Relaxed surfaces of YCa2O9Sr6 (P-31m)

Miller indices refer to the conventional cell with roughly a = 6.1 Å, c = 8.7 Å. A slab's termination, or an adsorbate's site, needn't be the most stable one. Unless it was free, the lattice is the bulk crystal's, which may come from another functional.

A (2-1-12) slab (10 Ca, 45 O, 30 Sr and 5 Y atoms), relaxed in r2SCAN+rVV10:
90
Lattice="10.5829 0 0 0 10.6719 0 0 0 25.7371" pbc="T T F"
Sr 5.291 5.404 7.459
Sr 1.754 1.811 7.614
Sr 5.291 1.805 7.627
Sr 8.829 1.811 7.614
Sr 1.771 5.429 7.578
Sr 8.812 5.429 7.578
O 0 3.621 7.887
O 3.528 3.637 7.882
O 7.055 3.637 7.882
Ca 1.76 8.913 7.899
Ca 8.823 8.913 7.899
O 3.621 10.494 7.942
O 6.962 10.494 7.942
O 0 10.599 7.916
Y 5.291 8.88 7.979
O 0 7.227 8.133
O 3.618 7.282 8.051
O 6.965 7.282 8.051
O 5.291 8.858 10.23
Sr 0 0.066 10.319
Sr 3.51 0.074 10.339
Sr 7.073 0.074 10.339
O 1.772 1.861 10.314
O 5.291 1.855 10.336
O 8.811 1.861 10.314
Sr 0 3.653 10.294
Sr 3.527 3.683 10.283
Sr 7.056 3.683 10.283
Y 0 7.141 10.345
Ca 3.523 7.124 10.347
Ca 7.06 7.124 10.347
O 1.702 8.785 10.335
O 8.881 8.785 10.335
O 1.695 5.554 10.426
O 8.887 5.554 10.426
O 5.291 5.493 10.585
O 0 7.105 12.736
O 3.586 7.048 12.826
O 6.997 7.048 12.826
O 0 0.089 12.869
O 3.531 0.089 12.869
O 7.052 0.089 12.869
Sr 1.77 1.918 12.865
Sr 5.291 1.909 12.88
Sr 8.812 1.918 12.865
O 3.586 3.801 12.911
O 6.997 3.801 12.911
Ca 1.761 5.425 12.869
Y 5.291 5.425 12.869
Ca 8.821 5.425 12.869
Sr 1.77 8.931 12.872
Sr 5.291 8.94 12.858
Sr 8.812 8.931 12.872
O 0 3.744 13.001
O 5.291 5.357 15.152
O 1.695 5.295 15.311
O 8.887 5.295 15.311
Sr 0 0.111 15.418
Sr 3.51 0.103 15.398
Sr 7.073 0.103 15.398
O 1.702 2.064 15.402
O 8.881 2.064 15.402
Y 0 3.708 15.392
Ca 3.523 3.726 15.39
Ca 7.06 3.726 15.39
Sr 0 7.196 15.443
O 1.772 8.988 15.423
O 5.291 8.995 15.402
O 8.811 8.988 15.423
O 5.291 1.991 15.507
Sr 3.527 7.166 15.455
Sr 7.056 7.166 15.455
O 0 3.623 17.604
O 3.618 3.567 17.686
O 6.965 3.567 17.686
O 0 0.251 17.821
O 3.621 0.355 17.795
O 6.962 0.355 17.795
Ca 1.76 1.937 17.839
Ca 8.823 1.937 17.839
Y 5.291 1.969 17.758
O 0 7.228 17.85
O 3.528 7.212 17.855
O 7.055 7.212 17.855
Sr 1.754 9.038 18.123
Sr 5.291 9.044 18.11
Sr 8.829 9.038 18.123
Sr 1.771 5.421 18.159
Sr 8.812 5.421 18.159
Sr 5.291 5.446 18.278

A (2-1-11) slab (8 Ca, 36 O, 24 Sr and 4 Y atoms), relaxed in r2SCAN+rVV10 with the first 27 atoms held:
72
Lattice="10.5829 0 0 5.2914 9.2677 0 0 0 26.832" pbc="T T F"
O 1.764 1.109 11.419
O 5.291 1.109 11.419
O 8.819 1.109 11.419
Sr 5.291 8.637 11.879
Sr 8.809 8.632 11.894
Sr 12.356 8.632 11.894
O 10.583 6.814 12.254
O 6.991 6.778 12.359
O 14.175 6.778 12.359
Y 5.291 5.24 12.861
Ca 8.819 5.24 12.861
Ca 12.347 5.24 12.861
O 3.592 3.701 13.363
O 6.991 3.701 13.363
O 10.583 3.665 13.469
Sr 1.773 1.847 13.828
Sr 5.291 1.842 13.844
Sr 8.809 1.847 13.828
O 3.528 0.102 14.303
O 7.055 0.102 14.303
O 10.583 0.102 14.303
Sr 7.065 7.625 14.779
Sr 10.583 7.63 14.763
Sr 14.101 7.625 14.779
O 5.291 5.807 15.138
O 8.883 5.771 15.243
O 12.282 5.771 15.243
Sr 5.291 3.074 7.199
Sr 8.871 3.688 7.805
Sr 12.295 3.688 7.805
O 10.583 5.179 8.019
O 3.566 2.01 8.49
O 7.017 2.01 8.49
O 10.583 2.008 8.551
Sr 1.76 0.242 8.827
Sr 8.823 0.242 8.827
Sr 5.291 0.206 8.932
O 8.857 7.793 9.617
O 12.309 7.793 9.617
O 5.291 7.873 9.606
Y 10.583 6.182 9.871
Ca 3.574 6.246 10.01
Ca 7.008 6.246 10.01
O 8.818 4.658 10.487
O 12.347 4.658 10.487
O 5.291 4.706 10.724
Sr 3.55 2.863 10.812
Sr 7.033 2.863 10.812
Sr 10.583 2.832 10.864
Ca 3.531 4.261 15.732
Ca 7.051 4.261 15.732
Y 10.583 4.236 15.76
O 1.661 2.685 16.23
O 8.922 2.685 16.23
O 5.291 2.674 16.274
Sr 10.583 0.744 16.829
Sr 3.524 0.749 16.931
Sr 7.059 0.749 16.931
O 10.583 8.23 17.094
O 7.037 8.27 17.082
O 14.129 8.27 17.082
Sr 5.291 6.7 17.841
Sr 8.814 6.665 17.791
Sr 12.352 6.665 17.791
O 10.583 4.856 17.893
O 3.572 4.942 17.958
O 7.011 4.942 17.958
Y 5.291 3.279 18.469
Ca 8.68 3.407 18.556
Ca 12.486 3.407 18.556
O 3.576 2.11 18.809
O 7.007 2.11 18.809
